Relaxed point defects in CuScO2 (R-3m)

Each is one defect in a periodic cell, named by the atoms that it adds and removes. Nearby atoms may have rearranged, and its site needn't be the most stable one. Unless it was free, the lattice is the bulk crystal's, which may come from another functional.

One O vacancy (Cu15O29Sc15, charge +2), loosely relaxed in r2SCAN:
59
Lattice="4.8236 -8.3547 0 -3.2157 -7.4264 5.677 -8.0393 -0.9283 -5.677" pbc="T T T"
O -6.443 -3.644 -3.854
O -4.777 -6.517 -3.846
Sc -6.44 -7.417 -2.877
Sc -8.061 -4.632 -2.851
Sc -4.834 -4.64 -2.921
Sc -4.994 -10.293 -2.683
Sc -3.221 -7.254 -2.652
Sc -1.475 -10.285 -2.645
O -3.234 -11.055 -1.873
O -4.782 -8.383 -1.876
O -1.675 -8.384 -1.88
O -0.039 -5.582 -1.851
O -6.431 -5.549 -1.856
O -6.531 -11.166 -1.796
O -8.029 -8.35 -1.824
O 1.551 -8.356 -1.826
O -9.652 -5.564 -1.825
O -3.227 -5.473 -1.793
O -4.765 -2.831 -1.787
O -1.598 -2.775 -1.817
Cu -10.393 -8.613 -0.199
Cu -4.89 -14.024 -0.002
Cu -8.02 -13.903 0.012
Cu 0.02 -11.163 0.028
Cu -6.489 -11.133 0.009
Cu -9.667 -11.027 0.005
Cu -3.201 -11.008 -0.031
Cu -8.021 -8.378 0.007
Cu -4.775 -8.385 -0.031
Cu -1.68 -8.395 -0.039
Cu 1.542 -8.363 0
Cu -6.422 -5.559 -0.029
Cu -0.02 -5.573 -0.028
Cu -3.245 -5.503 0.024
Cu -1.628 -2.784 0.014
O -4.899 -13.94 1.819
O -1.626 -13.926 1.799
O -0.026 -11.15 1.836
O -6.435 -11.12 1.811
O -3.212 -11.119 1.792
O 3.181 -11.103 1.842
O -8.075 -8.399 1.823
O 1.622 -8.376 1.825
O -4.839 -8.34 1.798
O -1.627 -8.335 1.785
O -3.248 -5.575 1.834
O -0.001 -5.549 1.796
Sc -3.231 -14.841 2.778
Sc 1.566 -12.107 2.831
Sc -4.802 -12.021 2.792
Sc -6.39 -9.273 2.837
Sc -3.231 -9.26 2.822
Sc -0.059 -9.276 2.77
Sc -1.624 -6.48 2.803
Sc -1.629 -12.074 2.852
Sc -4.853 -6.5 2.875
O -0.029 -12.998 3.871
O -1.628 -10.186 3.858
O -3.239 -7.411 3.866

One O vacancy (Cu15O29Sc15, charge +1, atomic moments summing to 0.6 μB), loosely relaxed in r2SCAN:
59
Lattice="4.8236 -8.3547 0 -3.2157 -7.4264 5.677 -8.0393 -0.9283 -5.677" pbc="T T T"
O -4.814 -6.503 -3.855
O -6.43 -3.703 -3.852
Sc -4.825 -4.643 -2.88
Sc -4.923 -10.273 -2.764
Sc -1.521 -10.251 -2.788
Sc -6.438 -7.424 -2.842
Sc -3.209 -7.315 -2.782
Sc -8.046 -4.643 -2.84
O -3.214 -11.069 -1.871
O -4.764 -8.386 -1.881
O -1.665 -8.382 -1.885
O -6.469 -11.153 -1.824
O -8.051 -8.363 -1.828
O 1.593 -8.361 -1.821
O -9.659 -5.566 -1.824
O -6.423 -5.559 -1.824
O -0.019 -5.57 -1.825
O -3.214 -5.541 -1.823
O -4.802 -2.795 -1.829
O -1.6 -2.77 -1.829
Cu -4.915 -14.063 -0.002
Cu -7.978 -13.978 0.004
Cu -0.035 -11.152 -0.006
Cu -6.429 -11.144 -0.007
Cu -3.183 -11.01 -0.027
Cu -9.712 -10.943 0.007
Cu -8.234 -8.378 -0.002
Cu -4.701 -8.387 -0.036
Cu -1.709 -8.399 -0.044
Cu 1.627 -8.362 0.002
Cu -3.244 -5.593 -0.002
Cu -0.03 -5.576 -0.003
Cu -6.4 -5.537 0.001
Cu -1.568 -2.73 -0.001
Cu -10.937 -8.411 0.111
O -4.836 -13.917 1.817
O -1.608 -13.919 1.824
O -6.427 -11.134 1.806
O -3.204 -11.122 1.802
O -0.018 -11.149 1.814
O 3.206 -11.132 1.824
O -8.034 -8.361 1.817
O 1.614 -8.364 1.826
O -4.816 -8.344 1.793
O -1.618 -8.342 1.784
O -3.231 -5.582 1.816
O 0.002 -5.565 1.821
Sc -3.211 -14.844 2.815
Sc 1.587 -12.099 2.807
Sc -4.799 -12.034 2.805
Sc -6.398 -9.27 2.808
Sc -3.214 -9.254 2.841
Sc -0.042 -9.28 2.79
Sc -1.627 -6.499 2.845
Sc -1.615 -12.064 2.859
Sc -4.821 -6.508 2.868
O 0.001 -12.999 3.861
O -1.616 -10.183 3.86
O -3.215 -7.422 3.897

One Cu vacancy (Cu14O30Sc15, charge -1), loosely relaxed in r2SCAN:
59
Lattice="4.8236 -8.3547 0 -3.2157 -7.4264 5.677 -8.0393 -0.9283 -5.677" pbc="T T T"
O -4.83 -6.484 -3.857
O -6.421 -3.726 -3.861
O -3.217 -9.279 -3.817
Sc -4.785 -10.182 -2.888
Sc -1.648 -10.186 -2.894
Sc -3.214 -7.469 -2.884
Sc -6.438 -7.424 -2.853
Sc -8.044 -4.646 -2.859
Sc -4.824 -4.643 -2.805
Sc -1.606 -4.643 -2.838
Sc -3.228 -1.859 -2.828
O -3.217 -11.161 -1.829
O -6.422 -11.132 -1.818
O -8.031 -8.353 -1.817
O 1.599 -8.354 -1.815
O -4.845 -8.339 -1.821
O -1.582 -8.339 -1.823
O -9.639 -5.566 -1.818
O -6.447 -5.574 -1.819
O -3.208 -5.576 -1.815
O 0.011 -5.563 -1.825
O -4.838 -2.779 -1.819
O -1.615 -2.792 -1.817
Cu -4.765 -13.845 -0.002
Cu -6.45 -11.151 0.004
Cu -3.241 -11.176 -0.007
Cu 0.031 -11.123 0
Cu -7.947 -8.352 -0.002
Cu -4.892 -8.355 -0.001
Cu -1.539 -8.354 -0.002
Cu 1.516 -8.354 0.001
Cu -6.461 -5.585 0.003
Cu 0.02 -5.556 -0.001
Cu -3.189 -5.531 0.006
Cu 3.151 -5.463 0.001
Cu -1.665 -2.864 0
O -4.815 -13.916 1.814
O -1.591 -13.93 1.822
O -6.441 -11.145 1.828
O -3.223 -11.13 1.815
O 0.016 -11.134 1.822
O 3.209 -11.143 1.815
O -8.03 -8.351 1.814
O -4.849 -8.371 1.821
O -1.585 -8.37 1.817
O 1.599 -8.353 1.817
O -0.012 -5.577 1.82
O -3.213 -5.546 1.827
Sc -3.204 -14.847 2.828
Sc -1.609 -12.064 2.806
Sc 1.614 -12.061 2.859
Sc 0.007 -9.283 2.852
Sc -3.215 -9.235 2.883
Sc -4.779 -6.525 2.894
Sc -1.65 -6.529 2.888
O -3.214 -7.429 3.823
O -0.009 -12.982 3.86
O -1.602 -10.223 3.857
Cu -1.543 -10.318 5.675

One Sc vacancy (Cu15O30Sc14, charge -3), loosely relaxed in r2SCAN:
59
Lattice="4.8236 -8.3547 0 -3.2157 -7.4264 5.677 -8.0393 -0.9283 -5.677" pbc="T T T"
O -4.828 -6.492 -3.869
O -3.216 -9.295 -3.839
O -6.431 -3.722 -3.829
Sc -6.443 -7.431 -2.857
Sc -3.204 -7.416 -2.855
Sc -4.834 -10.217 -2.834
Sc -1.589 -10.208 -2.842
Sc -8.046 -4.653 -2.823
Sc -4.805 -4.636 -2.82
O -6.409 -11.138 -1.832
O -3.207 -11.13 -1.838
O -1.61 -8.352 -1.848
O 1.589 -8.352 -1.797
O -8.011 -8.342 -1.802
O -4.819 -8.347 -1.846
O -9.632 -5.551 -1.818
O -6.42 -5.576 -1.807
O -3.23 -5.599 -1.837
O -0.007 -5.59 -1.798
O -4.844 -2.787 -1.833
O -1.825 -2.913 -1.733
Cu -6.427 -16.578 0.03
Cu -4.821 -13.919 0.002
Cu -3.207 -11.277 -0.03
Cu -9.514 -11.214 0.039
Cu -6.47 -11.161 -0.017
Cu 0.043 -11.15 -0.016
Cu -7.991 -8.339 0.013
Cu -4.95 -8.278 -0.037
Cu -1.483 -8.281 -0.041
Cu 1.573 -8.336 0.017
Cu -6.417 -5.573 0.021
Cu -0.004 -5.607 0.019
Cu -3.204 -5.532 -0.019
Cu -1.732 -2.855 0.043
O -3.218 -11.366 1.746
O -5.012 -8.25 1.742
O -1.385 -8.226 1.736
O -4.832 -13.943 1.822
O -1.597 -13.92 1.84
O -6.453 -11.155 1.798
O 0.026 -11.145 1.798
O 3.224 -11.143 1.849
O -8.053 -8.359 1.83
O 1.635 -8.353 1.834
O -3.202 -5.55 1.797
O 0.02 -5.542 1.836
Sc -3.188 -14.837 2.808
Sc -4.771 -11.987 2.837
Sc -1.644 -11.994 2.841
Sc -6.329 -9.279 2.834
Sc -0.094 -9.292 2.843
Sc -4.78 -6.571 2.837
Sc -1.656 -6.577 2.842
Sc 1.587 -12.085 2.869
O -0.004 -13 3.839
O -1.413 -10.317 3.937
O -3.207 -7.202 3.931
Cu -0.003 -12.987 5.658

One interstitial Sc atom (Cu15O30Sc16, charge +3), loosely relaxed in r2SCAN:
61
Lattice="4.8236 -8.3547 0 -3.2157 -7.4264 5.677 -8.0393 -0.9283 -5.677" pbc="T T T"
Cu -3.257 -9.293 -5.624
Cu -4.842 -6.546 -5.62
O -6.285 -3.619 -4.016
O -3.211 -9.305 -3.802
O -4.842 -6.487 -3.798
Sc -8.067 -4.66 -2.868
Sc -4.837 -10.202 -2.784
Sc -6.432 -7.445 -2.775
Sc -3.233 -7.436 -2.823
Sc 0.002 -7.399 -2.819
Sc -1.647 -10.189 -2.693
Sc -4.824 -4.682 -2.704
Sc -3.187 -1.834 -2.7
O -3.206 -11.185 -1.785
O -4.818 -8.351 -1.763
O -1.579 -8.339 -1.805
O 1.567 -8.344 -1.804
O -9.613 -5.552 -1.794
O -0.033 -5.581 -1.791
O -6.464 -5.531 -1.793
O -3.192 -5.545 -1.809
O -4.828 -2.788 -1.785
O -1.626 -2.825 -1.789
O -6.495 -11.106 -1.714
O -8.041 -8.444 -1.684
Cu -4.761 -13.884 0.02
Cu -5.741 -11.466 -0.018
Cu -3.207 -11.175 0.045
Cu 0.006 -11.152 0.04
Cu -1.59 -8.327 0.026
Cu 1.598 -8.335 0.027
Cu -7.96 -7.556 -0.008
Cu -3.185 -5.554 0.027
Cu -0.026 -5.568 0.039
Cu -6.477 -5.522 0.036
Cu 0.9 -3.179 -0.014
Cu -1.613 -2.824 0.04
Cu -4.812 -8.354 0.056
Sc -8.065 -10.202 0.356
O -6.606 -11.04 1.654
O -8.046 -8.539 1.662
O -4.827 -13.921 1.831
O -1.616 -13.901 1.852
O -0.004 -11.165 1.86
O -3.193 -11.134 1.869
O 3.191 -11.127 1.861
O -4.835 -8.378 1.878
O -1.627 -8.345 1.851
O 1.625 -8.341 1.85
O -3.203 -5.571 1.858
O -0.001 -5.605 1.864
Sc 0.001 -9.282 2.742
Sc -4.8 -12.078 2.848
Sc -1.588 -12.058 2.919
Sc 1.592 -12.078 2.894
Sc -3.206 -9.272 2.889
Sc -4.814 -6.494 2.85
Sc -1.621 -6.514 2.9
O -0.001 -13.011 3.914
O -3.229 -7.43 3.91
O -1.538 -10.168 3.985

One interstitial Sc atom (Cu15O30Sc16, charge +2, atomic moments summing to 0.7 μB), loosely relaxed in r2SCAN:
61
Lattice="4.8236 -8.3547 0 -3.2157 -7.4264 5.677 -8.0393 -0.9283 -5.677" pbc="T T T"
Cu -3.248 -9.267 -5.608
Cu -4.82 -6.547 -5.606
O -6.283 -3.634 -4.03
O -3.24 -9.302 -3.78
O -4.827 -6.488 -3.785
Sc -8.068 -4.654 -2.905
Sc -6.435 -7.439 -2.788
Sc -3.218 -7.431 -2.791
Sc 0.008 -7.399 -2.794
Sc -4.845 -10.214 -2.715
Sc -1.642 -10.197 -2.723
Sc -4.822 -4.677 -2.689
Sc -3.194 -1.841 -2.693
O -3.171 -11.205 -1.825
O -1.57 -8.363 -1.787
O -4.824 -8.343 -1.75
O 1.589 -8.346 -1.797
O -9.589 -5.552 -1.815
O -0.053 -5.568 -1.828
O -6.477 -5.537 -1.808
O -3.158 -5.519 -1.833
O -1.633 -2.86 -1.814
O -4.837 -2.784 -1.766
O -8.043 -8.414 -1.713
O -6.583 -11.053 -1.634
Cu -4.7 -13.823 0.021
Cu -5.658 -11.521 0.001
Cu -3.241 -11.231 0.037
Cu -1.6 -8.348 0.038
Cu 1.626 -8.344 0.034
Cu -8.114 -7.57 -0.011
Cu -0.067 -5.554 0.003
Cu -6.525 -5.529 0.024
Cu -3.15 -5.509 0.013
Cu 0.869 -3.17 -0.011
Cu -1.646 -2.857 0.025
Cu 0 -11.15 0.059
Cu -4.793 -8.41 0.066
Sc -8.024 -10.237 0.325
O -6.665 -11.013 1.675
O -8.045 -8.548 1.661
O -4.809 -14.02 1.839
O -1.612 -13.901 1.848
O 0.003 -5.611 1.827
O 0.011 -11.166 1.882
O -3.098 -11.083 1.886
O 3.156 -11.109 1.86
O -4.826 -8.39 1.888
O -1.638 -8.335 1.859
O 1.642 -8.348 1.86
O -3.203 -5.538 1.852
Sc -4.807 -12.065 2.638
Sc -0.002 -9.271 2.738
Sc -4.808 -6.491 2.823
Sc -1.592 -12.056 2.943
Sc -3.2 -9.274 2.93
Sc -1.621 -6.5 2.9
Sc 1.595 -12.058 2.951
O 0.004 -13.024 3.928
O -3.23 -7.407 3.921
O -1.52 -10.149 4.014

O in place of one Cu atom (Cu14O31Sc15, charge -1), loosely relaxed in r2SCAN:
60
Lattice="4.8236 -8.3547 0 -3.2157 -7.4264 5.677 -8.0393 -0.9283 -5.677" pbc="T T T"
Cu -4.893 -6.373 -5.631
O -3.248 -10.307 -4.531
O -3.216 -8.958 -3.972
O -6.38 -3.849 -3.863
O -4.81 -6.466 -3.804
Sc -4.784 -10.226 -3.029
Sc -1.671 -10.22 -3.047
Sc -6.43 -7.433 -2.862
Sc -8.056 -4.663 -2.851
Sc -0.012 -7.422 -2.838
Sc -4.836 -4.627 -2.772
Sc -3.242 -1.854 -2.833
Sc -3.222 -7.364 -2.707
O -3.222 -11.101 -1.894
O -4.896 -2.74 -1.851
O -6.38 -11.108 -1.843
O -8.025 -8.366 -1.838
O -4.843 -8.385 -1.834
O -1.6 -8.384 -1.835
O 1.576 -8.362 -1.83
O -9.631 -5.589 -1.775
O -6.457 -5.595 -1.801
O -0.002 -5.552 -1.831
O -3.191 -5.528 -1.773
O -1.625 -2.787 -1.822
Cu -3.23 -11.115 -0.057
Cu -4.778 -13.844 0.038
Cu -6.4 -11.106 -0.012
Cu -0.026 -11.077 -0.018
Cu -4.909 -8.407 -0.01
Cu -1.525 -8.414 -0.012
Cu 1.454 -8.379 -0.024
Cu -7.91 -8.337 -0.029
Cu -6.482 -5.615 0.012
Cu -3.181 -5.472 0.045
Cu 0.022 -5.531 -0.004
Cu -1.675 -2.953 -0.005
Cu 1.664 -2.982 -0.013
O -1.61 -13.939 1.826
O 0.014 -11.151 1.816
O -6.45 -11.137 1.822
O -3.214 -11.122 1.777
O -4.859 -8.374 1.815
O -1.585 -8.378 1.812
O 1.592 -8.357 1.784
O -8.039 -8.342 1.782
O -0.01 -5.584 1.819
O -1.686 -2.928 1.822
O -4.84 -13.898 1.857
O -3.233 -5.546 1.858
Sc -1.612 -12.073 2.796
Sc -4.804 -12.034 2.8
Sc 0.009 -9.296 2.846
Sc 1.598 -12.082 2.93
Sc -3.22 -9.236 2.886
Sc -4.795 -6.528 2.898
Sc -1.65 -6.53 2.883
O -1.601 -10.232 3.847
O -3.22 -7.433 3.799
O -0.046 -12.997 3.897

O in place of one Cu atom (Cu14O31Sc15, charge -3), loosely relaxed in r2SCAN:
60
Lattice="4.8236 -8.3547 0 -3.2157 -7.4264 5.677 -8.0393 -0.9283 -5.677" pbc="T T T"
O -3.007 -9.18 -3.809
O -4.812 -6.496 -3.835
O -6.408 -3.72 -3.834
Sc -4.776 -10.199 -3.461
Sc -1.638 -10.188 -2.804
Sc -3.195 -7.484 -2.811
Sc -6.423 -7.433 -2.764
Sc 0.035 -7.421 -2.776
Sc -8.032 -4.648 -2.775
Sc -4.801 -4.643 -2.847
Sc -1.579 -4.638 -2.81
Sc -3.19 -1.854 -2.816
O -6.356 -11.113 -1.868
O -3.233 -11.144 -1.869
O -4.82 -8.384 -1.87
O 1.616 -8.343 -1.864
O -1.584 -2.818 -1.882
O -1.547 -8.328 -1.752
O -6.389 -5.553 -1.781
O -3.2 -5.547 -1.818
O 0.045 -5.538 -1.807
O -4.772 -2.801 -1.795
O -8.06 -8.325 -1.73
O -9.624 -5.619 -1.734
Cu -3.286 -11.168 -0.046
Cu -6.336 -11.081 -0.041
Cu 0.112 -11.133 0.03
Cu -4.901 -8.457 -0.05
Cu 1.453 -8.298 -0.009
Cu -6.45 -5.566 0.028
Cu 0.015 -5.581 0.038
Cu 3.131 -5.497 0.025
Cu -3.099 -5.369 0.009
Cu -1.646 -2.969 -0.024
Cu 1.638 -2.902 0.026
Cu -4.718 -13.877 0.065
Cu -7.939 -8.316 0.068
Cu -1.336 -8.314 0.056
O 3.119 -9.356 0.319
O -1.583 -13.918 1.836
O -6.418 -11.141 1.792
O -3.191 -11.139 1.782
O -4.826 -8.374 1.781
O -3.211 -5.535 1.835
O -4.784 -13.913 1.869
O 0.041 -11.129 1.858
O -8.009 -8.357 1.871
O -1.555 -8.386 1.864
O 1.387 -8.217 1.863
O 0.022 -5.573 1.872
O -1.59 -3.072 1.852
Sc -1.589 -12.059 2.801
Sc 1.645 -12.068 2.935
Sc 0.034 -9.272 2.944
Sc -3.203 -9.24 2.878
Sc -4.76 -6.526 2.893
Sc -1.627 -6.518 2.858
O -3.187 -7.427 3.76
O -0.021 -13.003 3.884
O -1.618 -10.241 3.884

O in place of one Cu atom (Cu14O31Sc15, charge -2, atomic moments summing to 0.9 μB), relaxed in r2SCAN:
60
Lattice="4.8236 -8.3547 0 -3.2157 -7.4264 5.677 -8.0393 -0.9283 -5.677" pbc="T T T"
Cu -4.886 -6.407 -5.641
Cu -6.384 -3.832 -5.646
O -3.064 -9.204 -3.821
O -4.806 -6.492 -3.824
O -6.4 -3.723 -3.829
Sc -4.793 -10.207 -3.351
Sc -1.638 -10.187 -2.828
Sc -3.199 -7.483 -2.815
Sc -8.012 -4.651 -2.758
Sc -4.785 -4.635 -2.842
Sc -3.192 -1.853 -2.8
Sc -6.417 -7.415 -2.75
O -6.332 -11.098 -1.883
O -3.245 -11.128 -1.873
O -4.819 -8.398 -1.861
O -1.573 -2.837 -1.863
O -1.538 -8.327 -1.772
O 1.599 -8.324 -1.846
O -9.624 -5.614 -1.752
O -6.372 -5.544 -1.773
O -3.174 -5.54 -1.809
O 0.032 -5.548 -1.81
O -4.785 -2.793 -1.795
O -8.055 -8.328 -1.743
Cu -4.724 -13.873 0.046
Cu 0.049 -11.151 0.028
Cu -6.323 -11.074 -0.049
Cu -3.267 -11.148 -0.047
Cu -4.893 -8.455 -0.035
Cu -1.433 -8.334 0.036
Cu 1.474 -8.273 0.007
Cu -6.416 -5.554 0.035
Cu 0.042 -5.553 0.029
Cu -3.137 -5.449 0.011
Cu -1.595 -2.961 -0.007
Cu -7.928 -8.323 0.056
O 2.928 -9.463 0.337
O -4.797 -13.922 1.847
O -1.569 -13.912 1.842
O -6.411 -11.126 1.786
O -3.177 -11.137 1.781
O -4.83 -8.373 1.799
O -1.554 -8.386 1.844
O -3.21 -5.536 1.83
O 0.04 -11.128 1.856
O -8.003 -8.361 1.86
O 1.416 -8.198 1.862
O 0.035 -5.564 1.859
O -1.555 -3.051 1.85
Sc -3.186 -14.841 2.839
Sc -4.79 -12.068 2.808
Sc -1.582 -12.058 2.819
Sc 1.647 -12.066 2.92
Sc 0.033 -9.27 2.934
Sc -3.198 -9.243 2.88
Sc -4.761 -6.523 2.906
Sc -1.618 -6.518 2.856
O -3.184 -7.428 3.768
O 0 -12.994 3.894
O -1.604 -10.232 3.889

O in place of one Sc atom (Cu15O31Sc14, charge -3), loosely relaxed in r2SCAN:
60
Lattice="4.8236 -8.3547 0 -3.2157 -7.4264 5.677 -8.0393 -0.9283 -5.677" pbc="T T T"
O -3.221 -9.236 -3.859
O -4.824 -6.455 -3.835
O -6.42 -3.71 -3.808
Sc -4.845 -10.177 -2.891
Sc -1.588 -10.163 -2.886
Sc -8.049 -4.636 -2.851
Sc -6.44 -7.402 -2.848
Sc -3.208 -7.395 -2.819
Sc -4.804 -4.599 -2.787
Sc -1.578 -4.523 -2.762
O -3.213 -11.065 -1.946
O -4.804 -13.887 -1.812
O -6.377 -11.098 -1.841
O -8.007 -8.313 -1.813
O -4.832 -8.338 -1.843
O -1.596 -8.331 -1.85
O 1.566 -8.324 -1.815
O -6.428 -5.552 -1.798
O -3.227 -5.567 -1.804
O -0.015 -5.587 -1.788
O -4.885 -2.742 -1.835
O -2.018 -2.895 -1.661
Cu -3.217 -11.434 -0.222
Cu -6.422 -16.528 0.017
Cu -8.028 -13.872 0.017
Cu -4.858 -13.929 0.007
Cu -6.474 -11.143 -0.022
Cu 0.03 -11.133 -0.016
Cu -7.98 -8.297 -0.004
Cu -4.978 -8.252 -0.038
Cu 1.543 -8.314 -0.007
Cu -1.432 -8.24 -0.048
Cu -6.394 -5.57 0.03
Cu -0.011 -5.614 0.023
Cu -3.218 -5.49 0.012
Cu -9.386 -11.219 0.094
Cu -1.872 -2.867 0.09
O -3.223 -11.877 1.485
O -5.03 -8.212 1.739
O -1.37 -8.188 1.727
O -4.88 -13.937 1.829
O -6.437 -11.143 1.798
O 0.002 -11.136 1.801
O -8.057 -8.317 1.804
O 1.632 -8.308 1.806
O -3.207 -5.519 1.822
O 0.021 -5.519 1.835
O -1.557 -13.91 1.85
O 3.202 -11.139 1.864
O -3.221 -10.646 2.363
Sc -3.191 -14.792 2.771
Sc -0.065 -9.254 2.813
Sc -6.368 -9.242 2.808
Sc -1.66 -6.557 2.845
Sc 1.577 -12.061 2.903
Sc -1.633 -11.961 2.915
Sc -4.783 -6.551 2.852
O -0.014 -12.977 3.875
O -3.203 -7.207 3.921
O -1.217 -10.305 4.019

O in place of one Sc atom (Cu15O31Sc14, charge -5), loosely relaxed in r2SCAN:
60
Lattice="4.8236 -8.3547 0 -3.2157 -7.4264 5.677 -8.0393 -0.9283 -5.677" pbc="T T T"
O -4.844 -6.539 -3.852
O -6.376 -3.735 -3.869
O -3.214 -9.383 -3.81
Sc -8.039 -4.708 -2.978
Sc -6.487 -7.511 -2.857
Sc -3.206 -7.468 -2.862
Sc -4.806 -10.31 -2.802
Sc -1.611 -10.253 -2.787
Sc -4.829 -4.703 -2.803
Sc -3.207 -1.896 -2.782
O -4.788 -8.392 -1.859
O -1.622 -8.369 -1.868
O -6.363 -11.207 -1.755
O -3.18 -11.214 -1.848
O -8.027 -8.411 -1.781
O 1.595 -8.383 -1.771
O -3.241 -5.654 -1.821
O -6.428 -5.633 -1.847
O -0.01 -5.624 -1.835
O -9.409 -5.432 -1.768
O -4.88 -2.861 -1.777
O -1.848 -2.944 -1.723
Cu -5.163 -8.318 -0.108
Cu -1.264 -8.33 -0.115
Cu -4.673 -13.923 0.031
Cu -3.239 -11.356 -0.049
Cu -9.485 -11.247 -0.005
Cu -6.465 -11.178 0.045
Cu 0.094 -11.249 0.043
Cu -8.035 -8.378 0.033
Cu 1.619 -8.347 0.043
Cu 0.054 -5.683 -0.027
Cu -6.457 -5.615 -0.021
Cu 3.055 -5.622 0.002
Cu -3.213 -5.44 -0.013
Cu -1.815 -2.916 0.058
Cu -6.417 -16.23 0.159
O -0.876 -8.277 1.586
O -5.581 -8.204 1.584
O -3.292 -11.382 1.723
O -4.829 -13.969 1.842
O -1.6 -13.921 1.79
O 0.034 -5.617 1.784
O -3.17 -5.393 1.78
O -6.482 -11.204 1.85
O 0.105 -11.224 1.857
O 3.191 -11.188 1.853
O -8.181 -8.407 1.852
O 1.768 -8.415 1.859
O -3.251 -7.958 2.456
Sc -1.777 -6.783 2.744
Sc -3.138 -14.87 2.762
Sc -1.644 -12 2.755
Sc -4.676 -6.697 2.784
Sc -4.778 -12.027 2.864
Sc 0.017 -9.387 2.885
Sc 1.602 -12.292 3.168
O -0.219 -12.971 3.865
O -1.443 -10.321 3.89
O -3.164 -6.233 4.235

O in place of one Sc atom (Cu15O31Sc14, charge -2, atomic moments summing to 1 μB), loosely relaxed in r2SCAN:
60
Lattice="4.8236 -8.3547 0 -3.2157 -7.4264 5.677 -8.0393 -0.9283 -5.677" pbc="T T T"
O -3.221 -9.236 -3.853
O -4.827 -6.454 -3.842
O -6.408 -3.713 -3.815
Sc -4.842 -10.177 -2.883
Sc -1.589 -10.165 -2.884
Sc -6.443 -7.399 -2.854
Sc -8.046 -4.638 -2.858
Sc -3.211 -7.397 -2.825
Sc -4.801 -4.604 -2.78
Sc -1.578 -4.532 -2.769
O -3.212 -11.074 -1.951
O -4.8 -13.884 -1.809
O -6.378 -11.096 -1.834
O -8.005 -8.313 -1.811
O -4.838 -8.335 -1.844
O -1.594 -8.329 -1.846
O 1.565 -8.327 -1.811
O -6.427 -5.551 -1.795
O -3.221 -5.572 -1.797
O -0.016 -5.596 -1.794
O -4.882 -2.743 -1.828
O -2.014 -2.898 -1.65
Cu -3.224 -11.426 -0.225
Cu -6.416 -16.501 0.028
Cu -8.038 -13.873 0.014
Cu -4.857 -13.93 0.006
Cu -6.482 -11.134 -0.018
Cu 0.044 -11.125 -0.012
Cu -7.98 -8.305 -0.004
Cu -5.002 -8.257 -0.043
Cu 1.532 -8.313 -0.007
Cu -1.41 -8.232 -0.049
Cu -6.388 -5.563 0.028
Cu -0.02 -5.625 0.014
Cu -3.205 -5.478 0.014
Cu -9.333 -11.223 0.092
Cu -1.924 -2.886 0.098
O -3.224 -11.861 1.483
O -5.033 -8.211 1.731
O -1.372 -8.191 1.721
O -4.879 -13.938 1.824
O -1.554 -13.909 1.843
O -6.439 -11.144 1.798
O 0.005 -11.133 1.801
O -8.058 -8.323 1.803
O 1.632 -8.312 1.802
O -3.206 -5.517 1.821
O 0.016 -5.519 1.823
O 3.194 -11.14 1.863
O -3.226 -10.645 2.371
Sc -3.189 -14.798 2.765
Sc -0.064 -9.252 2.816
Sc -6.365 -9.244 2.804
Sc 1.577 -12.061 2.913
Sc -1.637 -11.965 2.906
Sc -4.783 -6.557 2.854
Sc -1.657 -6.556 2.851
O -0.021 -12.979 3.876
O -3.201 -7.19 3.933
O -1.221 -10.308 4.021

O in place of one Sc atom (Cu15O31Sc14, charge -4, atomic moments summing to 0.9 μB), loosely relaxed in r2SCAN:
60
Lattice="4.8236 -8.3547 0 -3.2157 -7.4264 5.677 -8.0393 -0.9283 -5.677" pbc="T T T"
Cu -3.213 -8.906 -5.468
O -4.828 -6.529 -3.88
O -6.385 -3.734 -3.869
O -3.212 -9.401 -3.761
Sc -8.034 -4.692 -2.953
Sc -6.466 -7.487 -2.898
Sc -3.201 -7.463 -2.86
Sc -4.834 -10.285 -2.801
Sc -1.585 -10.258 -2.792
Sc -4.813 -4.689 -2.824
O -4.819 -8.376 -1.88
O -1.596 -8.368 -1.879
O -6.429 -5.623 -1.856
O -6.409 -11.188 -1.804
O -3.194 -11.213 -1.85
O -8.014 -8.382 -1.796
O 1.587 -8.386 -1.801
O -3.236 -5.659 -1.837
O -0.007 -5.631 -1.848
O -9.496 -5.501 -1.841
O -4.848 -2.852 -1.809
O -1.863 -2.982 -1.729
Cu -3.241 -11.356 -0.052
Cu -5.099 -8.28 -0.108
Cu -1.324 -8.262 -0.107
Cu -4.733 -13.91 -0.022
Cu -9.483 -11.268 -0.002
Cu -6.491 -11.204 0
Cu 0.095 -11.211 0.002
Cu -7.983 -8.38 0.018
Cu 1.567 -8.377 0.013
Cu 0.026 -5.675 -0.034
Cu -6.439 -5.632 -0.026
Cu 3.133 -5.551 -0.032
Cu -3.2 -5.531 -0.02
Cu -1.805 -2.921 0.046
O -5.284 -8.234 1.636
O -1.132 -8.225 1.636
O -3.27 -11.375 1.72
O -4.838 -13.977 1.8
O -1.587 -13.951 1.791
O -6.468 -11.203 1.807
O 0.074 -11.188 1.809
O 3.183 -11.175 1.842
O -8.101 -8.417 1.835
O 1.69 -8.414 1.83
O 0.024 -5.601 1.781
O -3.192 -5.528 1.789
Sc -3.161 -14.871 2.743
Sc -4.782 -12.036 2.831
Sc -1.652 -12.013 2.762
Sc -6.364 -9.325 2.848
Sc -0.057 -9.34 2.845
Sc -1.714 -6.672 2.856
Sc -4.721 -6.645 2.859
Sc 1.588 -12.188 2.987
O -3.223 -8.016 3.113
O -0.141 -12.965 3.82
O -1.416 -10.358 3.896
O -3.198 -6.327 4.305
